Relaxed surfaces of Ta4GaC3 (P63/mmc)

Miller indices refer to the conventional cell with roughly a = 3.2 Å, c = 23.9 Å. A slab's termination, or an adsorbate's site, needn't be the most stable one. Unless it was free, the lattice is the bulk crystal's, which may come from another functional.

A (10-12) slab (24 C, 8 Ga and 32 Ta atoms), relaxed in r2SCAN:
64
Lattice="3.1369 0 0 0 24.4229 0 0 0 29.8279" pbc="T T F"
Ta 0 19.329 7.737
Ga 0 16.817 8.539
C 1.568 20.385 8.607
Ta 1.568 14.686 9.462
C 0 13.304 9.749
Ta 0 21.3 9.933
Ta 1.568 18.741 10.205
Ta 1.568 11.908 10.539
C 0 10.403 10.917
C 1.568 22.491 10.896
C 0 19.722 11.344
Ga 1.568 16.394 11.51
Ta 1.568 9.041 11.655
Ta 0 14.121 11.924
C 0 7.466 12.019
Ta 0 23.428 12.117
C 1.568 12.72 12.474
Ta 1.568 20.762 12.484
Ta 1.568 6.194 12.711
Ta 0 18.225 12.918
Ga 0 3.802 13.023
C 1.568 0.266 13.079
Ta 0 11.316 13.09
C 1.568 9.792 13.571
C 0 21.964 13.559
Ta 0 1.237 14.141
C 1.568 19.175 14.057
Ta 0 8.321 14.224
Ga 0 15.793 14.289
Ta 1.568 13.475 14.487
C 1.568 6.856 14.694
Ta 1.568 23.06 14.764
C 0 12.127 15.134
Ta 0 20.347 15.064
Ta 0 5.508 15.341
Ga 1.568 3.191 15.539
Ta 1.568 10.663 15.604
Ta 1.568 17.746 15.687
C 0 24.232 15.771
C 0 9.192 16.257
C 1.568 21.442 16.269
Ta 1.568 7.667 16.738
C 0 18.718 16.748
Ga 1.568 15.181 16.804
Ta 1.568 0.758 16.909
Ta 0 12.79 17.117
Ta 0 22.645 17.344
C 0 6.264 17.354
Ta 1.568 19.979 17.71
C 1.568 11.518 17.809
Ta 1.568 4.863 17.904
Ta 0 9.943 18.172
Ga 0 2.59 18.318
C 1.568 23.685 18.484
C 1.568 8.58 18.911
C 0 20.915 18.931
Ta 0 7.075 19.289
Ta 0 0.242 19.623
Ta 1.568 22.107 19.895
C 1.568 5.68 20.079
Ta 0 4.298 20.366
C 0 23.022 21.221
Ga 1.568 2.167 21.288
Ta 1.568 24.078 22.09

A (0001) slab (6 C, 2 Ga and 8 Ta atoms), relaxed in r2SCAN with the first 9 atoms held:
16
Lattice="3.1369 0 0 -1.5685 2.7167 0 0 0 36.5452" pbc="T T F"
Ta 1.568 0.906 12.572
C 0 1.811 13.837
Ta 0 0 15.024
Ga 1.568 0.906 17.19
Ta 0 0 19.355
C 0 1.811 20.543
Ta 1.568 0.906 21.807
C 0 0 23.142
Ta 0 1.811 24.478
Ta 0 0 7.466
C 1.568 0.906 8.616
Ta 0 1.811 9.911
C 0 0 11.253
C 1.568 0.906 25.747
Ta 0 0 26.929
Ga 0 1.811 29.158

A (10-10) slab (24 C, 8 Ga and 32 Ta atoms), relaxed in r2SCAN with the first 40 atoms held:
64
Lattice="3.1369 0 0 0 23.8109 0 0 0 30.2944" pbc="T T F"
Ta 1.568 1.335 11.978
Ta 1.568 10.57 11.978
C 1.568 14.505 11.978
C 1.568 21.211 11.978
C 0 2.6 12.883
C 0 9.306 12.883
Ta 0 13.241 12.883
Ga 0 17.858 12.883
Ta 0 22.476 12.883
C 1.568 0 13.789
Ta 1.568 3.787 13.789
Ta 1.568 8.118 13.789
C 1.568 11.905 13.789
Ta 1.568 15.692 13.789
Ta 1.568 20.024 13.789
Ta 0 1.335 14.694
Ga 0 5.953 14.694
Ta 0 10.57 14.694
C 0 14.505 14.694
C 0 21.211 14.694
C 1.568 2.6 15.6
C 1.568 9.306 15.6
Ta 1.568 13.241 15.6
Ga 1.568 17.858 15.6
Ta 1.568 22.476 15.6
C 0 0 16.506
Ta 0 3.787 16.506
Ta 0 8.118 16.506
C 0 11.905 16.506
Ta 0 15.692 16.506
Ta 0 20.024 16.506
Ta 1.568 1.335 17.411
Ga 1.568 5.953 17.411
Ta 1.568 10.57 17.411
C 1.568 14.505 17.411
C 1.568 21.211 17.411
C 0 2.6 18.317
C 0 9.306 18.317
Ta 0 13.241 18.317
Ta 0 22.476 18.317
Ga 0 17.858 7.606
Ta 1.568 15.751 8.606
Ta 1.568 19.966 8.606
C 0 14.429 9.187
C 0 21.288 9.187
Ta 1.568 13.235 10.283
Ga 1.568 17.858 10.269
Ta 1.568 22.481 10.283
C 0 0.096 10.987
C 0 11.81 10.987
Ta 0 15.697 11.112
Ta 0 20.019 11.112
Ta 1.568 3.792 19.183
Ta 1.568 8.114 19.183
C 1.568 12.001 19.307
C 1.568 23.715 19.307
Ta 0 1.329 20.011
Ga 0 5.953 20.025
Ta 0 10.576 20.011
C 1.568 2.523 21.108
C 1.568 9.382 21.108
Ta 0 3.845 21.689
Ta 0 8.06 21.689
Ga 1.568 5.953 22.688

A (10-18) slab (36 C, 12 Ga and 48 Ta atoms), relaxed in r2SCAN:
96
Lattice="3.1369 0 0 0 32.238 0 0 0 26.7778" pbc="T T F"
C 0 0.404 7.429
Ga 1.568 21.406 7.524
Ta 1.568 7.967 7.922
C 0 9.385 7.894
Ta 1.568 24.044 7.936
Ta 0 30.677 8.106
Ta 1.568 10.953 8.358
C 0 12.49 8.373
C 0 28.557 8.427
Ta 1.568 0.949 8.574
C 0 15.615 8.716
Ta 1.568 13.996 8.769
Ga 1.568 3.763 8.909
Ta 0 26.531 8.932
Ta 1.568 16.963 9.136
C 0 24.246 9.293
Ga 0 19.349 9.381
C 1.568 31.132 9.448
Ta 0 5.996 9.776
Ta 0 22.102 9.829
C 1.568 7.491 9.952
Ta 1.568 28.91 9.969
Ta 0 9.037 10.202
C 1.568 10.657 10.417
C 1.568 26.749 10.406
Ta 0 12.226 10.712
Ta 1.568 24.576 10.818
Ga 0 2.006 10.861
C 1.568 13.757 10.861
Ta 0 31.392 10.939
Ta 0 15.259 11.003
C 1.568 22.386 11.279
C 0 29.311 11.496
Ga 1.568 17.506 11.725
Ta 1.568 4.165 11.804
Ta 1.568 20.252 11.767
C 0 5.658 11.92
Ta 0 27.107 11.969
Ta 1.568 7.208 12.124
C 0 8.792 12.415
C 0 24.921 12.416
Ta 1.568 10.377 12.623
Ta 0 22.709 12.796
C 0 11.94 12.87
Ga 1.568 0.111 13.038
Ta 1.568 13.442 13.011
Ta 1.568 29.543 12.98
C 0 20.547 13.253
C 1.568 27.447 13.525
Ga 0 15.645 13.74
Ta 0 2.313 13.766
Ta 0 18.45 13.798
C 1.568 3.815 13.908
Ta 1.568 25.284 13.982
Ta 0 5.379 14.154
C 1.568 6.963 14.363
C 1.568 23.073 14.362
Ta 0 8.547 14.654
Ta 1.568 20.886 14.809
C 1.568 10.097 14.858
Ta 0 11.591 14.974
Ta 0 27.741 15.01
Ga 0 30.487 15.053
C 1.568 18.683 15.282
C 0 25.608 15.499
Ta 1.568 0.496 15.774
Ta 1.568 16.602 15.839
C 0 1.998 15.917
Ga 1.568 13.749 15.917
Ta 0 23.417 15.96
Ta 1.568 3.53 16.066
C 0 5.098 16.361
C 0 21.244 16.371
Ta 1.568 6.719 16.576
C 0 8.264 16.826
Ta 0 19.083 16.809
Ta 1.568 25.891 16.949
Ta 1.568 9.76 17.002
C 0 16.862 17.33
Ga 1.568 28.644 17.397
C 1.568 23.747 17.485
Ta 0 31.03 17.642
Ta 1.568 21.462 17.846
Ga 0 11.992 17.869
Ta 0 1.759 18.008
C 1.568 0.14 18.061
Ta 0 14.806 18.204
C 1.568 3.265 18.405
Ta 0 4.802 18.42
C 1.568 19.437 18.351
Ta 1.568 17.317 18.671
Ta 0 23.949 18.842
C 1.568 6.37 18.884
Ta 0 7.789 18.855
C 1.568 15.351 19.349
Ga 0 26.587 19.254
